Relaxed structures from a DFT study of a Si dangling bond (backed by two Si and one O) near the interface of HfO2/SiO2 on Si(001)

They can include metastable forms and reference structures, such as a clean host or a free molecule. Learned potentials proposed many of the starting structures, and made any amorphous part.

A reaction's end (H4Hf33O130Si122), relaxed in r2SCAN:
289
Lattice="10.8885 0 0 0 10.8885 0 1.0762 -0.3654 37.9438" pbc="T T T"
O 2.824 2.684 0.148
O 8.282 8.075 0.207
Si 4.006 3.805 0.302
Si 9.434 9.221 0.278
Si 1.555 1.694 0.411
Si 1.965 6.997 0.371
Si 7.167 6.929 0.499
Si 4.061 9.345 0.457
Si 7.475 1.753 0.567
Si 9.138 3.533 0.628
Si 2.769 0.004 1.64
Si 0.197 8.082 1.563
Si 5.63 2.713 1.672
Si 2.975 5.406 1.732
Si 8.431 10.853 1.725
Si 8.253 5.334 1.821
Si 5.588 8.134 1.767
Si 0.057 2.705 1.868
Si 4.217 1.32 3.009
Si 9.731 6.736 3.033
Si 1.474 9.472 3.027
Si 1.509 4.1 3.102
Si 6.983 9.516 3.076
Si 9.727 1.236 3.213
Si 6.87 4.042 3.184
Si 4.284 6.744 3.152
Si 5.566 -0.041 4.425
Si 2.869 2.673 4.418
Si 2.85 8.123 4.422
Si 8.341 8.103 4.41
Si 8.286 2.638 4.473
Si 0.152 5.422 4.488
Si 0.187 10.769 4.525
Si 5.576 5.396 4.565
Si 1.535 1.302 5.83
Si 6.917 1.295 5.832
Si 9.659 4.015 5.824
Si 1.506 6.783 5.839
Si 6.986 6.765 5.846
Si 9.667 9.433 5.845
Si 4.216 9.471 5.812
Si 4.188 4.012 5.852
Si 2.869 -0.061 7.212
Si 11.021 2.646 7.188
Si 5.57 2.66 7.2
Si 2.838 5.39 7.196
Si 8.308 5.37 7.217
Si 5.582 8.107 7.192
Si 11.016 8.092 7.227
Si 8.289 10.81 7.176
Si 4.227 1.307 8.573
Si 9.64 1.28 8.557
Si 1.466 4.042 8.553
Si 6.921 4.011 8.587
Si 4.222 6.719 8.568
Si 9.665 6.716 8.593
Si 1.482 9.465 8.582
Si 6.952 9.455 8.562
Si 5.605 -0.059 9.907
Si 10.965 -0.094 9.949
Si 8.291 2.645 9.943
Si 2.847 2.701 9.891
Si 2.839 8.067 9.92
Si 8.28 8.061 9.942
Si 5.561 5.36 9.979
Si 11.003 5.36 9.974
Si 1.46 1.348 11.197
Si 4.252 9.43 11.207
Si 6.938 1.282 11.321
Si 9.62 4.013 11.342
Si 1.47 6.729 11.337
Si 9.617 9.386 11.349
Si 4.157 4.025 11.355
Si 6.945 6.704 11.354
Si 2.855 -0.05 12.418
Si 11.017 2.648 12.647
Si 5.539 2.632 12.665
Si 5.56 8.097 12.658
Si 8.229 10.733 12.699
Si 2.803 5.413 12.764
Si 8.293 5.357 12.785
Si 10.99 8.036 12.754
Si 1.571 9.527 13.829
Si 4.176 1.161 13.898
Si 9.701 1.157 13.94
Si 1.422 4.035 14.108
Si 6.816 3.984 14.095
Si 4.139 6.859 14.098
Si 6.853 9.422 14.143
Si 9.703 6.684 14.266
Si 2.641 2.364 15.139
Si 8.455 2.655 15.146
Si 0.488 0.121 15.258
Si 3.167 8.688 15.306
Si 4.982 10.321 15.291
Si 5.716 5.709 15.367
Si 8.047 7.865 15.486
O 9.484 3.843 15.566
O 1.5 1.329 15.71
Si 10.702 4.932 15.697
O 6.922 6.723 15.812
O 3.427 2.946 16.443
O 8.106 1.841 16.54
H 5.291 -0.087 16.668
O 11.122 10.205 16.668
O 4.96 5.388 16.794
O 2.348 8.523 16.761
O 8.563 8.409 16.965
O 6.844 3.82 17.505
Si 1.13 9.216 17.607
Si 7.917 2.692 17.903
Si 3.173 2.932 18.03
Si 5.565 4.604 18.065
O 9.158 6.117 18.073
O 10.962 8.091 18.133
Si 10.16 4.823 18.186
Si 9.377 7.717 18.189
O 9.3 3.426 18.336
O 1.853 3.816 18.339
O 3.021 1.406 18.518
O 4.469 3.614 18.716
O 1.788 10 18.87
O 7.273 1.788 19.061
H 1.639 4.096 19.236
O 6.082 5.587 19.235
Si 2.141 0.545 19.556
O 10.771 4.95 19.735
O 8.772 8.12 19.657
O 0.741 1.34 19.83
O 6.71 10.236 19.985
O 9.186 0.513 20.227
Si 7.562 0.723 20.238
Si 6.527 5.291 20.759
O 2.951 0.451 20.945
Si 10.464 1.207 20.925
O 7.987 4.651 20.997
Si 9.19 8.2 21.219
Hf 6.076 8.933 21.301
O 5.43 4.29 21.439
O 6.516 6.785 21.429
Hf 9.939 4.684 21.503
O 10.439 9.081 21.496
O 3.331 5.841 21.612
O 7.209 1.284 21.696
O 10.162 2.634 21.72
O 4.233 8.318 21.84
O 9.38 6.728 21.957
O 2.999 3.206 22.075
Si 4.006 4.456 22.145
O 1.625 7.807 22.086
O 7.905 8.747 22.14
O 10.983 0.412 22.252
Si 3.085 7.278 22.317
O 5.408 10.405 22.57
Hf 3.258 1.091 22.792
O 11.379 4.926 22.986
Hf 0.748 9.344 23.066
Hf 7.667 6.717 23.287
O 2.628 10.026 23.315
Hf 6.654 0.924 23.558
O 1.655 1.909 23.626
O 5.002 2.067 23.586
O 3.912 4.694 23.796
O 6.545 5.103 23.772
Hf 10.489 1.665 23.853
O 8.939 4.984 23.894
O 8.484 2.095 23.96
O 3.408 7.296 23.996
O 5.944 7.691 23.993
Hf 1.918 3.923 24.079
Hf 4.505 9.266 24.105
O 11.516 7.929 24.585
O 10.706 -0.147 24.67
Hf 10.49 6.113 24.668
O 8.802 7.543 24.741
Hf 5.109 6.008 24.941
O 6.281 10.209 24.884
O 3.787 0.436 25.019
Hf 7.601 3.717 24.95
O 11.074 3.193 25.17
O 1.454 5.57 25.361
O 6.672 1.745 25.54
Hf 4.624 2.297 25.711
O 2.784 3.1 25.81
O 5.669 4.104 25.878
Hf 2.209 7.405 25.95
O 3.774 8.853 26.001
O 6.765 6.357 26.281
O 3.81 6.106 26.455
O 8.681 9.855 26.483
O 9.878 6.083 26.554
Hf 6.891 -0.172 26.746
Hf 8.368 7.663 26.742
Hf 10.594 10.534 26.724
O 1.531 0.875 26.804
O 1.33 9.207 26.817
O 8.064 3.838 26.863
Hf 3.083 10.557 26.872
O 9.998 1.563 26.985
Hf 0.994 2.811 27.078
O 4.759 0.952 27.322
O 6.58 8.884 27.54
Hf 6.569 4.982 27.838
O 1.982 6.972 28.01
O 10.018 8.007 28.002
O 7.336 1.202 28.178
O 10.458 3.997 28.159
Hf 8.939 2.58 28.347
O 2.308 3.846 28.256
O 4.967 3.712 28.377
Hf 3.42 5.544 28.439
O 8.084 6.234 28.497
Hf 10.016 5.931 28.715
O 5.268 6.447 28.799
O 2.819 9.794 28.831
O 10.676 10.413 28.813
Hf 0.875 8.587 28.936
Hf 5.653 1.947 29.176
O 0.964 1.941 29.312
O 7.347 3.54 29.371
Hf 5.808 8.384 29.357
O 5.459 10.544 29.627
O 3.777 1.574 29.859
O 11.126 7.003 30.08
O 9.325 1.949 30.239
Hf 2.397 3.034 30.153
O 2.943 5.175 30.325
O 7.407 8.227 30.352
Hf 10.94 0.556 30.542
Hf 3.658 10.427 30.49
O 9.577 4.723 30.716
O 0.943 9.425 30.848
O 4.449 8.533 30.864
O 5.89 2.566 31.216
Hf 7.97 3.304 31.367
O 1.98 0.915 31.564
O 1.098 3.753 31.616
Si 10.616 4.56 31.936
Si 7.742 8.447 31.917
O 3.544 3.446 32.025
O 7.106 4.978 32.062
Hf 11.196 7.932 32.117
O 9.918 0.143 32.233
O 2.427 7.275 32.229
O 9.206 7.89 32.171
O 7.499 10.001 32.267
Hf 2.552 5.244 32.418
Si 4.862 2.657 32.489
O 7.85 1.757 32.59
O 11.271 5.876 32.591
O 3.237 9.891 32.669
O 4.281 1.172 32.846
O 6.54 7.64 32.752
Si 8.446 0.294 32.882
O 4.752 5.999 32.904
Hf 4.081 8.008 32.943
Si 2.768 0.529 32.958
O 9.803 3.642 33.043
Si 6.4 5.986 33.075
O 5.443 3.356 33.845
O 11.192 8.748 33.929
O 1.934 0.815 34.276
O 2.469 5.227 34.378
O 8.291 0.1 34.505
O 7.186 5.862 34.499
Si 10 3.466 34.708
O 3.436 7.638 34.797
O 11.521 2.91 35.065
O 8.804 2.532 35.226
O 9.256 7.475 35.242
O 3.494 2.542 35.325
O 9.643 4.933 35.273
Si 1.96 1.968 35.431
Si 5.12 2.806 35.367
Si 2.459 6.468 35.415
Si 10.756 8.144 35.356
Si 7.83 1.262 35.529
O 6.215 1.585 35.48
Si 8.483 6.069 35.471
O 11.836 6.989 35.693
O 5.428 3.773 36.648
O 10.794 9.191 36.63
O 1.847 1.258 36.886
O 2.859 5.877 36.881
O 8.157 0.789 37.03
O 7.851 5.974 36.966
H 10.692 3.587 37.237
H 5.793 9.561 37.197
O 4.054 7.85 37.913

A reaction's end (H4Hf33O130Si122), relaxed in HSE06:
289
Lattice="10.8885 0 0 0 10.8885 0 1.0762 -0.3654 37.9438" pbc="T T T"
O 2.858 2.723 0.16
O 8.318 8.115 0.214
Si 4.037 3.845 0.29
Si 9.467 9.262 0.264
Si 1.599 1.725 0.423
Si 2.008 7.051 0.371
Si 4.104 9.39 0.426
Si 7.203 6.972 0.498
Si 7.511 1.795 0.577
Si 9.178 3.57 0.62
Si 0.246 8.143 1.542
Si 2.829 0.051 1.623
Si 8.487 0.013 1.713
Si 5.675 2.777 1.659
Si 3.03 5.46 1.713
Si 5.634 8.193 1.744
Si 8.307 5.383 1.799
Si 0.104 2.759 1.855
Si 4.273 1.376 2.979
Si 9.787 6.792 2.993
Si 1.529 9.527 2.998
Si 7.036 9.57 3.044
Si 1.563 4.157 3.065
Si 4.344 6.799 3.124
Si 9.785 1.289 3.191
Si 6.926 4.103 3.158
Si 5.632 0.024 4.379
Si 2.929 2.739 4.371
Si 8.351 2.704 4.432
Si 0.215 5.487 4.433
Si 2.914 8.186 4.379
Si 8.406 8.164 4.362
Si 5.644 5.465 4.531
Si 0.257 10.833 4.49
Si 1.607 1.371 5.78
Si 6.982 1.362 5.774
Si 4.25 4.08 5.796
Si 9.734 4.089 5.765
Si 1.569 6.843 5.774
Si 7.059 6.835 5.796
Si 4.286 9.54 5.755
Si 9.735 9.495 5.789
Si 2.953 0.016 7.149
Si 8.362 -0.004 7.103
Si 0.214 2.727 7.121
Si 5.637 2.728 7.128
Si 2.91 5.471 7.125
Si 5.663 8.189 7.127
Si 8.394 5.447 7.152
Si 0.206 8.157 7.153
Si 4.315 1.378 8.512
Si 9.716 1.36 8.464
Si 1.561 4.114 8.479
Si 6.999 4.081 8.485
Si 4.294 6.809 8.48
Si 9.745 6.805 8.525
Si 1.571 9.527 8.486
Si 7.028 9.546 8.492
Si 11.057 -0.022 9.814
Si 8.347 2.706 9.838
Si 2.954 2.784 9.822
Si 5.648 5.445 9.846
Si 2.952 8.181 9.843
Si 5.694 0.024 9.855
Si 11.099 5.441 9.872
Si 8.368 8.176 9.863
Si 1.561 1.379 11.056
Si 9.684 4.084 11.18
Si 1.586 6.821 11.202
Si 6.987 6.816 11.205
Si 4.354 9.535 11.185
Si 7.027 1.358 11.273
Si 4.316 4.105 11.257
Si 9.706 9.536 11.25
Si 2.968 0.087 12.385
Si 11.06 2.653 12.414
Si 5.676 2.729 12.64
Si 2.967 5.517 12.588
Si 8.338 5.463 12.555
Si 5.681 8.18 12.616
Si 11.109 8.173 12.56
Si 8.329 -0.041 12.678
Si 1.529 4.042 13.687
Si 1.67 9.607 13.726
Si 4.278 1.313 13.914
Si 9.784 1.323 13.909
Si 9.73 6.817 13.912
Si 7.012 4.123 14.006
Si 4.256 6.92 14.034
Si 7.004 9.478 14.136
Si 2.621 2.52 15.046
Si 10.932 5.179 15.045
Si 0.56 0.185 15.141
Si 8.722 2.967 15.165
Si 3.282 8.777 15.199
Si 5.096 10.399 15.213
Si 5.855 5.766 15.297
Si 8.242 7.847 15.447
O 1.564 1.394 15.577
O 9.837 4.083 15.642
O 7.062 6.767 15.744
H 0.827 5.799 16.134
O 3.037 3.334 16.388
O 8.169 2.199 16.496
O 11.208 10.255 16.544
H 5.373 -0.062 16.614
O 5.126 5.403 16.706
O 2.499 8.666 16.669
O 8.912 8.1 16.935
Si 1.292 9.373 17.516
Si 2.579 3.394 17.936
O 6.465 3.54 17.89
Si 7.858 2.724 17.993
O 10.039 5.932 17.982
O 1.062 3.998 18.067
Si 5.311 4.646 18.111
Si 9.794 7.521 18.179
O 11.231 8.26 18.2
O 9.215 3.495 18.471
O 2.657 1.914 18.553
O 3.82 4.216 18.61
Si 10.495 4.51 18.633
O 1.967 10.274 18.678
O 7.47 1.508 18.957
O 5.94 5.566 19.287
Si 2.059 0.774 19.509
O 9.026 7.766 19.615
O 11.444 1.274 19.882
O 6.66 10.09 19.972
Si 7.529 0.559 20.248
O 10.703 4.743 20.206
O 9.121 0.266 20.45
Si 6.373 5.197 20.804
O 2.926 0.611 20.856
Si 10.386 1.042 21.053
O 7.813 4.545 21.091
Si 9.196 7.999 21.214
Hf 5.992 8.811 21.295
O 5.267 4.176 21.439
O 6.366 6.671 21.498
O 7.064 1.224 21.634
O 10.353 8.957 21.614
O 3.243 5.781 21.672
Hf 9.707 4.477 21.822
O 10.03 2.426 21.894
O 4.148 8.248 21.881
O 7.848 8.567 22.029
O 9.31 6.586 22.06
O 2.842 3.171 22.175
Si 3.878 4.39 22.199
O 1.554 7.725 22.153
O 11.041 0.294 22.333
Si 3.013 7.21 22.374
O 5.413 10.273 22.576
Hf 3.129 1.057 22.77
O 11.27 4.82 23.148
Hf 0.695 9.254 23.13
Hf 7.572 6.649 23.32
O 2.592 9.981 23.279
Hf 6.573 0.865 23.523
O 4.883 1.952 23.572
O 1.58 1.838 23.721
O 6.464 5.027 23.828
Hf 10.432 1.561 23.949
O 3.834 4.621 23.852
O 8.849 4.882 23.943
O 8.401 2.002 24.002
O 3.345 7.232 24.046
O 5.876 7.625 24.044
Hf 4.44 9.213 24.127
Hf 1.837 3.848 24.178
Hf 10.419 6.05 24.728
O 11.456 7.846 24.661
O 10.636 10.631 24.734
O 8.72 7.454 24.78
O 6.216 10.172 24.893
Hf 7.494 3.625 25.016
Hf 5.038 5.936 24.993
O 3.708 0.346 25.07
O 10.999 3.08 25.26
O 6.569 1.695 25.525
O 1.369 5.502 25.455
Hf 4.531 2.204 25.707
O 2.708 3.023 25.893
O 5.579 4.024 25.934
Hf 2.151 7.332 26.011
O 3.704 8.79 26.026
O 6.692 6.285 26.332
O 3.749 6.042 26.509
O 8.607 9.781 26.52
O 9.781 6.011 26.604
Hf 6.824 -0.229 26.754
Hf 8.297 7.594 26.781
Hf 10.525 10.443 26.789
O 1.455 0.788 26.86
O 7.98 3.768 26.912
O 1.278 9.136 26.873
Hf 3.018 10.485 26.913
O 9.927 1.471 27.046
Hf 0.933 2.725 27.161
O 4.688 0.915 27.349
O 6.503 8.84 27.563
Hf 6.506 4.933 27.899
O 9.972 7.946 28.02
O 1.937 6.914 28.067
O 7.257 1.154 28.182
O 10.382 3.928 28.203
O 2.238 3.799 28.321
Hf 8.869 2.512 28.382
O 4.905 3.696 28.473
Hf 3.375 5.482 28.494
O 8.022 6.187 28.547
Hf 9.954 5.872 28.745
O 5.214 6.413 28.847
O 2.771 9.729 28.875
O 10.619 10.34 28.869
Hf 0.829 8.523 28.976
Hf 5.591 1.893 29.204
O 0.919 1.881 29.361
O 7.295 3.479 29.412
Hf 5.767 8.35 29.393
O 5.401 10.5 29.651
O 3.726 1.521 29.901
O 11.062 6.949 30.111
Hf 2.353 2.984 30.204
O 9.264 1.88 30.268
O 2.891 5.118 30.377
O 7.376 8.229 30.379
Hf 3.605 10.38 30.526
Hf 10.89 0.497 30.583
O 9.543 4.654 30.764
O 4.415 8.498 30.9
O 0.903 9.369 30.883
O 5.854 2.5 31.247
Hf 7.927 3.25 31.401
O 1.941 0.857 31.607
O 1.066 3.696 31.669
Si 7.717 8.419 31.944
Si 10.586 4.503 31.977
O 3.514 3.399 32.062
O 7.075 4.929 32.096
Hf 11.164 7.873 32.14
O 9.176 7.857 32.195
O 9.882 0.106 32.278
O 2.404 7.223 32.26
O 7.47 9.962 32.329
Si 4.829 2.604 32.515
Hf 2.521 5.198 32.461
O 7.821 1.717 32.636
O 11.247 5.822 32.616
O 3.209 9.849 32.701
O 6.515 7.598 32.763
Si 8.416 0.258 32.931
O 4.245 1.127 32.879
Si 2.737 0.481 32.996
O 4.738 5.964 32.952
Hf 4.061 7.965 32.962
O 9.786 3.599 33.093
Si 6.386 5.95 33.103
O 5.428 3.307 33.856
O 11.186 8.715 33.936
O 1.92 0.786 34.317
O 2.446 5.22 34.421
O 7.192 5.848 34.516
O 8.271 0.075 34.553
Si 9.993 3.44 34.751
O 3.424 7.633 34.819
O 11.516 2.885 35.1
O 3.489 2.523 35.344
O 8.802 2.507 35.27
O 9.632 4.909 35.306
O 9.266 7.458 35.256
Si 5.113 2.785 35.383
Si 2.453 6.47 35.441
Si 10.758 8.137 35.369
O 6.208 1.57 35.521
Si 1.958 1.948 35.457
Si 8.486 6.06 35.487
Si 7.819 1.246 35.567
O 11.836 6.993 35.734
O 5.436 3.785 36.631
O 10.803 9.214 36.614
O 1.872 1.251 36.916
O 2.878 5.904 36.905
O 7.86 6.002 36.983
O 8.153 0.793 37.07
H 10.729 3.619 37.23
H 5.825 9.601 37.16
O 4.095 7.896 37.899

A reaction's end (H4Hf33O130Si122), relaxed in HSE06:
289
Lattice="10.8885 0 0 0 10.8885 0 1.0762 -0.3654 37.9438" pbc="T T T"
O 2.855 2.712 0.141
O 8.319 8.103 0.198
Si 4.031 3.836 0.294
Si 9.462 9.255 0.269
Si 1.595 1.717 0.421
Si 2.003 7.045 0.378
Si 4.099 9.38 0.43
Si 7.2 6.967 0.499
Si 7.506 1.789 0.582
Si 9.171 3.564 0.623
Si 0.239 8.136 1.548
Si 2.823 0.042 1.624
Si 8.479 0.005 1.716
Si 5.668 2.768 1.664
Si 3.023 5.451 1.716
Si 5.629 8.184 1.746
Si 8.3 5.377 1.802
Si 0.1 2.75 1.852
Si 4.264 1.368 2.984
Si 9.778 6.785 2.998
Si 1.523 9.522 3.004
Si 7.029 9.562 3.049
Si 1.555 4.147 3.068
Si 4.337 6.791 3.128
Si 9.779 1.283 3.192
Si 6.919 4.096 3.163
Si 5.623 0.016 4.385
Si 2.921 2.73 4.378
Si 8.345 2.697 4.437
Si 0.206 5.478 4.436
Si 2.906 8.178 4.385
Si 8.398 8.156 4.369
Si 5.637 5.457 4.538
Si 0.249 10.827 4.497
Si 1.599 1.364 5.789
Si 6.974 1.355 5.778
Si 4.241 4.072 5.803
Si 9.726 4.083 5.774
Si 1.557 6.834 5.777
Si 7.051 6.829 5.805
Si 4.277 9.533 5.763
Si 9.725 9.488 5.796
Si 8.352 -0.011 7.11
Si 0.206 2.721 7.131
Si 5.629 2.722 7.135
Si 2.895 5.461 7.129
Si 5.653 8.182 7.136
Si 2.944 0.008 7.159
Si 8.386 5.443 7.164
Si 11.084 8.148 7.16
Si 4.304 1.374 8.522
Si 9.706 1.354 8.47
Si 1.553 4.107 8.495
Si 6.988 4.076 8.495
Si 4.278 6.799 8.481
Si 9.736 6.802 8.54
Si 1.559 9.518 8.493
Si 7.018 9.541 8.502
Si 11.045 -0.029 9.82
Si 8.343 2.705 9.845
Si 2.947 2.774 9.84
Si 2.937 8.165 9.848
Si 5.684 0.021 9.866
Si 5.625 5.436 9.85
Si 11.091 5.437 9.887
Si 8.354 8.174 9.878
Si 1.544 1.372 11.069
Si 9.676 4.078 11.195
Si 1.58 6.811 11.223
Si 6.966 6.805 11.204
Si 4.336 9.527 11.184
Si 7.018 1.362 11.28
Si 4.302 4.101 11.28
Si 9.698 9.536 11.266
Si 2.95 0.073 12.392
Si 11.078 2.676 12.434
Si 2.933 5.484 12.621
Si 8.332 5.472 12.552
Si 11.081 8.15 12.571
Si 5.663 8.176 12.611
Si 8.324 -0.027 12.689
Si 5.673 2.729 12.659
Si 1.644 9.586 13.733
Si 1.441 4.101 13.771
Si 4.255 1.311 13.913
Si 9.772 1.361 13.914
Si 9.789 6.719 13.916
Si 7.026 4.13 14.016
Si 4.245 6.904 14.03
Si 6.992 9.477 14.123
Si 2.591 2.53 15.033
Si 0.541 0.2 15.119
Si 8.768 3.032 15.199
Si 3.271 8.758 15.189
Si 5.079 10.392 15.214
Si 11.057 5.315 15.32
Si 5.869 5.783 15.292
Si 8.27 7.819 15.355
O 1.573 1.365 15.607
O 9.844 4.131 15.733
O 7.077 6.781 15.767
O 3.074 3.282 16.402
O 8.183 2.221 16.512
H 5.35 -0.08 16.622
O 11.179 10.257 16.562
O 5.128 5.44 16.712
O 2.473 8.66 16.705
O 8.974 8.1 16.882
Si 1.337 9.473 17.486
Si 2.615 3.385 17.935
O 6.506 3.613 17.911
Si 7.867 2.75 17.995
O 1.091 3.961 18.105
Si 5.321 4.687 18.108
O 10.083 5.94 18.051
Si 9.667 7.468 18.166
O 11.162 8.392 18.413
O 9.233 3.488 18.526
O 2.698 1.913 18.598
O 3.843 4.221 18.618
Si 10.531 4.478 18.648
O 1.95 10.28 18.732
O 7.421 1.55 18.966
O 5.927 5.618 19.299
H 11.274 8.568 19.375
Si 2.084 0.802 19.558
O 8.922 7.744 19.591
O 0.58 1.284 19.935
O 6.654 10.103 19.967
Si 7.518 0.579 20.23
O 10.744 4.742 20.222
O 9.118 0.288 20.375
Si 6.395 5.236 20.797
O 2.941 0.586 20.898
Si 10.355 1.048 21.051
O 7.839 4.591 21.083
Si 9.205 8.01 21.185
Hf 6.026 8.841 21.316
O 10.489 8.894 21.339
O 5.311 4.204 21.454
O 6.419 6.716 21.498
O 7.097 1.207 21.649
O 3.275 5.777 21.663
Hf 9.725 4.481 21.818
O 10.025 2.429 21.898
O 4.177 8.256 21.87
O 7.918 8.638 22.034
O 9.34 6.622 22.064
O 1.594 7.719 22.103
O 2.889 3.161 22.187
Si 3.914 4.393 22.206
O 10.908 0.232 22.339
Si 3.05 7.207 22.359
O 5.395 10.304 22.582
Hf 3.164 1.055 22.808
O 11.286 4.828 23.141
Hf 0.7 9.232 23.062
Hf 7.597 6.658 23.325
O 2.558 9.966 23.275
Hf 6.59 0.872 23.539
O 4.918 1.981 23.59
O 1.557 1.824 23.662
O 6.483 5.044 23.825
O 3.846 4.636 23.855
O 8.863 4.894 23.937
Hf 10.425 1.543 23.962
O 8.405 2.012 24.006
O 3.363 7.24 24.03
O 5.896 7.643 24.032
Hf 4.447 9.216 24.123
Hf 1.845 3.839 24.162
O 11.471 7.844 24.605
Hf 10.432 6.052 24.725
O 10.644 10.615 24.735
O 8.738 7.465 24.781
O 6.221 10.177 24.894
O 3.709 0.354 25.028
Hf 7.503 3.635 25.017
Hf 5.054 5.948 24.99
O 11.016 3.077 25.248
O 1.386 5.504 25.441
O 6.587 1.697 25.541
Hf 4.552 2.213 25.716
O 2.717 3.008 25.866
O 5.589 4.032 25.922
Hf 2.159 7.334 25.996
O 3.713 8.795 26.013
O 6.706 6.285 26.326
O 3.759 6.054 26.498
O 8.606 9.784 26.523
O 9.802 6.019 26.602
Hf 6.82 -0.23 26.764
O 1.46 0.786 26.844
Hf 8.307 7.6 26.787
Hf 10.527 10.438 26.786
O 7.993 3.775 26.907
O 1.28 9.128 26.855
Hf 3.017 10.485 26.902
O 9.931 1.471 27.032
Hf 0.941 2.723 27.158
O 4.696 0.892 27.329
O 6.505 8.833 27.56
Hf 6.519 4.933 27.902
O 9.977 7.954 28.018
O 1.946 6.916 28.051
O 7.265 1.154 28.186
O 10.393 3.928 28.193
O 2.255 3.795 28.301
Hf 8.879 2.511 28.38
O 4.921 3.681 28.451
Hf 3.379 5.484 28.485
O 8.033 6.192 28.541
Hf 9.966 5.871 28.747
O 5.222 6.406 28.84
O 2.777 9.736 28.856
O 10.633 10.343 28.863
Hf 0.838 8.524 28.971
Hf 5.603 1.892 29.214
O 0.929 1.884 29.345
O 7.309 3.484 29.408
Hf 5.768 8.348 29.393
O 5.406 10.502 29.646
O 3.732 1.523 29.886
O 11.078 6.948 30.099
Hf 2.36 2.988 30.197
O 9.28 1.885 30.261
O 2.895 5.118 30.361
O 7.377 8.228 30.373
Hf 3.606 10.382 30.519
Hf 10.901 0.499 30.58
O 9.555 4.662 30.75
O 4.41 8.499 30.887
O 0.918 9.37 30.874
O 5.861 2.506 31.241
Hf 7.94 3.257 31.404
O 1.948 0.862 31.594
O 1.072 3.698 31.659
Si 7.723 8.417 31.938
O 3.522 3.404 32.047
Si 10.594 4.508 31.969
O 7.077 4.933 32.086
Hf 11.173 7.879 32.145
O 9.184 7.854 32.177
O 9.888 0.104 32.267
O 2.411 7.226 32.254
O 7.479 9.96 32.319
Si 4.834 2.609 32.512
Hf 2.531 5.201 32.461
O 7.828 1.714 32.618
O 11.256 5.826 32.606
O 3.213 9.853 32.688
O 6.519 7.599 32.755
Si 8.422 0.256 32.926
O 4.25 1.128 32.861
O 4.74 5.968 32.941
Si 2.742 0.486 32.989
Hf 4.064 7.969 32.967
O 9.783 3.605 33.077
Si 6.388 5.951 33.099
O 5.43 3.311 33.852
O 11.18 8.721 33.932
O 1.919 0.789 34.303
O 2.452 5.223 34.413
O 8.273 0.078 34.544
O 7.191 5.848 34.51
Si 9.992 3.442 34.744
O 3.423 7.632 34.811
O 11.515 2.885 35.082
O 8.797 2.508 35.248
O 9.261 7.46 35.241
O 3.488 2.523 35.325
O 9.631 4.912 35.29
Si 5.112 2.785 35.384
Si 2.451 6.469 35.443
Si 10.752 8.14 35.369
O 6.207 1.567 35.505
Si 1.957 1.948 35.453
Si 8.484 6.062 35.486
Si 7.819 1.247 35.565
O 11.831 6.99 35.711
O 5.434 3.781 36.63
O 10.802 9.21 36.613
O 1.87 1.249 36.905
O 2.868 5.904 36.903
O 7.858 5.998 36.977
O 8.154 0.798 37.063
H 10.711 3.61 37.226
H 5.821 9.587 37.161
O 4.091 7.886 37.894
